Relaxed surfaces of IrFe3As4Ba2 (Ibam)

Miller indices refer to the conventional cell with roughly a = 11.4 Å, b = 13.2 Å, c = 5.7 Å. A slab's termination, or an adsorbate's site, needn't be the most stable one. Unless it was free, the lattice is the bulk crystal's, which may come from another functional.

A (010) slab (32 As, 16 Ba, 24 Fe and 8 Ir atoms, net moment 1.6 μB), relaxed in r2SCAN with the first 24 atoms held:
80
Lattice="5.7586 0 0 0 22.339 0 0 0 29.0196" pbc="T T F"
As 2.879 4.092 12.603
As 0 7.082 12.609
As 2.879 15.261 12.603
As 0 18.252 12.609
As 0 1.375 12.702
As 2.879 9.801 12.703
As 0 12.544 12.702
As 2.879 20.971 12.703
Ba 0 4.226 14.51
Ba 2.879 6.946 14.509
Ba 0 15.395 14.51
Ba 2.879 18.116 14.509
Ba 2.879 1.364 14.643
Ba 0 9.813 14.644
Ba 2.879 12.534 14.643
Ba 0 20.982 14.644
As 0 6.958 16.45
As 0 18.128 16.45
As 2.879 4.215 16.451
As 2.879 9.677 16.544
As 2.879 15.385 16.451
As 2.879 20.846 16.544
As 0 1.498 16.55
As 0 12.668 16.55
Ba 0.004 1.239 8.278
Ba 5.754 12.409 8.278
Ba 2.878 4.223 8.386
Ba 5.757 7.09 8.383
Ba 2.881 15.393 8.386
Ba 0.001 18.259 8.383
As 2.88 1.339 9.761
As 2.879 12.509 9.761
As 5.758 4.084 9.888
As 2.878 7.098 9.88
As 0.001 9.794 9.883
As 0.001 15.253 9.888
As 2.88 18.268 9.88
As 5.757 20.964 9.883
Fe 1.461 0.019 11.273
Fe 4.296 0.02 11.273
Fe 1.444 2.686 11.252
Fe 4.319 2.69 11.251
Ir 1.439 5.59 11.251
Ir 4.321 5.59 11.251
Fe 1.454 8.45 11.288
Fe 4.302 8.448 11.29
Fe 1.463 11.19 11.273
Fe 4.297 11.188 11.273
Fe 1.439 13.859 11.251
Fe 4.315 13.856 11.252
Ir 1.438 16.76 11.251
Ir 4.319 16.759 11.251
Fe 1.456 19.617 11.29
Fe 4.305 19.619 11.288
Fe 1.436 2.888 17.891
Fe 4.322 2.887 17.891
Fe 1.44 5.589 17.9
Fe 4.319 5.59 17.901
Fe 1.43 8.279 17.88
Fe 4.328 8.279 17.881
Ir 1.439 11.159 17.854
Ir 4.32 11.159 17.854
Fe 1.436 14.057 17.891
Fe 4.323 14.057 17.891
Fe 1.44 16.759 17.901
Fe 4.319 16.759 17.9
Fe 1.431 19.448 17.881
Fe 4.328 19.448 17.88
Ir 1.439 22.328 17.854
Ir 4.319 22.328 17.854
As 2.879 1.464 19.222
As 0 9.692 19.232
As 2.88 12.634 19.222
As 0 20.861 19.232
As 0 4.213 19.262
As 2.879 6.946 19.314
As 0 15.383 19.262
As 2.88 18.115 19.314
Ba 2.879 9.787 20.721
Ba 2.88 20.957 20.721

A (010) slab (32 As, 16 Ba, 24 Fe and 8 Ir atoms, net moment 2.3 μB), relaxed in r2SCAN with the first 32 atoms held:
80
Lattice="5.7586 0 0 0 22.339 0 0 0 27.2125" pbc="T T F"
Ba 0 1.363 12.569
Ba 2.879 9.812 12.57
Ba 0 12.533 12.569
Ba 2.879 20.982 12.57
Ba 2.879 4.23 12.703
Ba 0 6.95 12.702
Ba 2.879 15.399 12.703
Ba 0 18.12 12.702
As 2.879 1.375 14.509
As 0 9.802 14.51
As 2.879 12.545 14.509
As 0 20.971 14.51
As 0 4.094 14.603
As 2.879 7.084 14.609
As 0 15.263 14.603
As 2.879 18.254 14.609
Fe 1.438 0.005 15.941
Fe 4.32 0.005 15.941
Fe 1.44 2.707 15.937
Fe 4.319 2.707 15.937
Ir 1.437 5.59 15.941
Ir 4.322 5.59 15.941
Fe 1.44 8.472 15.944
Fe 4.319 8.472 15.944
Fe 1.438 11.174 15.941
Fe 4.32 11.174 15.941
Fe 1.44 13.877 15.937
Fe 4.319 13.877 15.937
Ir 1.437 16.759 15.941
Ir 4.322 16.759 15.941
Fe 1.44 19.642 15.944
Fe 4.319 19.642 15.944
As 0.015 1.403 7.996
As 0.061 6.973 7.975
As 2.881 9.747 8.001
As 5.744 12.572 7.996
As 5.698 18.142 7.975
As 2.878 20.916 8.001
As 2.905 4.216 8.07
As 2.854 15.386 8.07
Fe 4.325 2.778 9.344
Fe 4.323 5.727 9.345
Fe 1.452 8.31 9.345
Fe 4.322 8.278 9.332
Fe 1.434 13.947 9.344
Fe 1.436 16.896 9.345
Fe 1.437 19.448 9.332
Fe 4.306 19.48 9.345
Fe 1.439 2.857 9.354
Fe 1.444 5.593 9.377
Ir 1.444 11.162 9.367
Ir 4.319 11.159 9.364
Fe 4.32 14.026 9.354
Fe 4.314 16.762 9.377
Ir 1.44 22.328 9.364
Ir 4.315 22.332 9.367
As 2.864 1.45 10.7
As 5.725 4.192 10.728
As 0 9.696 10.679
As 2.894 12.62 10.7
As 0.033 15.362 10.728
As 0 20.866 10.679
As 2.852 7.004 10.819
As 2.907 18.173 10.819
As 2.882 4.096 17.3
As 0.003 7.087 17.308
As 2.876 15.265 17.3
As 5.756 18.256 17.308
As 0 1.376 17.412
As 2.879 9.806 17.413
As 0 12.546 17.412
As 2.879 20.976 17.413
Ba 0.005 4.24 18.843
Ba 2.885 6.938 18.841
Ba 5.753 15.409 18.843
Ba 2.874 18.107 18.841
Ba 2.884 1.415 18.967
Ba 0.005 9.771 18.973
Ba 2.875 12.584 18.967
Ba 5.754 20.94 18.973

A (130) slab (32 As, 16 Ba, 24 Fe and 8 Ir atoms, net moment 0.7 μB), relaxed in r2SCAN with the first 42 atoms held:
80
Lattice="5.7586 0 0 2.8793 18.0123 0 0 0 33.5646" pbc="T T F"
Fe 1.44 7.536 12.53
Fe 4.319 7.536 12.53
As 2.879 2.971 12.889
Ba 2.879 15.166 12.998
As 5.759 9.299 13.369
Ir 1.442 4.853 13.584
Ir 4.316 4.853 13.584
As 5.759 0.407 13.799
Ba 5.759 12.553 14.171
As 2.879 6.736 14.28
Fe 1.44 2.17 14.638
Fe 4.319 2.17 14.638
As 5.759 15.868 14.807
Ba 2.879 10.022 15.17
As 5.759 3.951 15.371
Fe 4.32 17.67 15.634
Fe 7.197 17.67 15.634
As 2.879 13.377 15.896
Ba 5.759 7.306 16.097
As 2.879 1.46 16.46
Fe 4.319 15.158 16.629
Fe 7.198 15.158 16.629
As 5.759 10.593 16.987
Ba 2.879 4.776 17.096
As 2.879 16.921 17.468
Ir 4.322 12.475 17.683
Ir 7.196 12.475 17.683
As 2.879 8.029 17.898
Ba 5.759 2.162 18.269
As 5.759 14.358 18.378
Fe 4.319 9.792 18.737
Fe 7.198 9.792 18.737
As 5.759 5.478 18.905
Ba 5.759 17.644 19.269
As 2.879 11.573 19.47
Fe 1.438 7.28 19.732
Fe 4.32 7.28 19.732
As 2.879 2.987 19.994
Ba 2.879 14.928 20.195
As 5.759 9.082 20.559
Fe 1.44 4.768 20.727
Fe 4.319 4.768 20.727
Ba 2.88 10.692 8.208
As 2.879 13.683 8.942
Ba 5.75 7.728 9.262
As 5.763 10.878 9.644
Ir 4.349 15.371 9.859
Ir 7.168 15.372 9.859
As 2.88 17.225 10.138
Ba 2.88 5.088 10.407
As 2.88 8.282 10.638
Fe 4.317 12.602 10.601
Fe 7.199 12.605 10.599
Ba 5.758 2.409 11.354
Fe 4.332 10.069 11.524
Fe 7.188 10.059 11.528
As 5.758 14.308 11.463
As 5.76 5.726 11.756
Ba 5.759 17.682 12.065
As 2.878 11.838 12.377
As 5.754 0.219 21.079
Ba 5.769 12.399 21.217
As 2.88 6.534 21.611
Ir 1.439 2.067 21.749
Ir 4.308 2.067 21.753
As 5.765 15.678 21.918
Ba 2.89 9.835 22.292
As 5.756 3.879 22.492
Fe 4.303 17.407 22.844
Fe 7.174 17.421 22.816
As 2.914 13.117 23.005
Ba 5.764 6.991 23.175
As 2.867 1.234 23.538
Fe 7.169 14.886 23.782
Fe 4.35 15.04 23.808
As 5.82 10.367 24.107
Fe 4.503 12.276 24.521
Fe 7.108 12.315 24.646
As 2.803 16.702 24.586
As 5.739 14.063 25.554
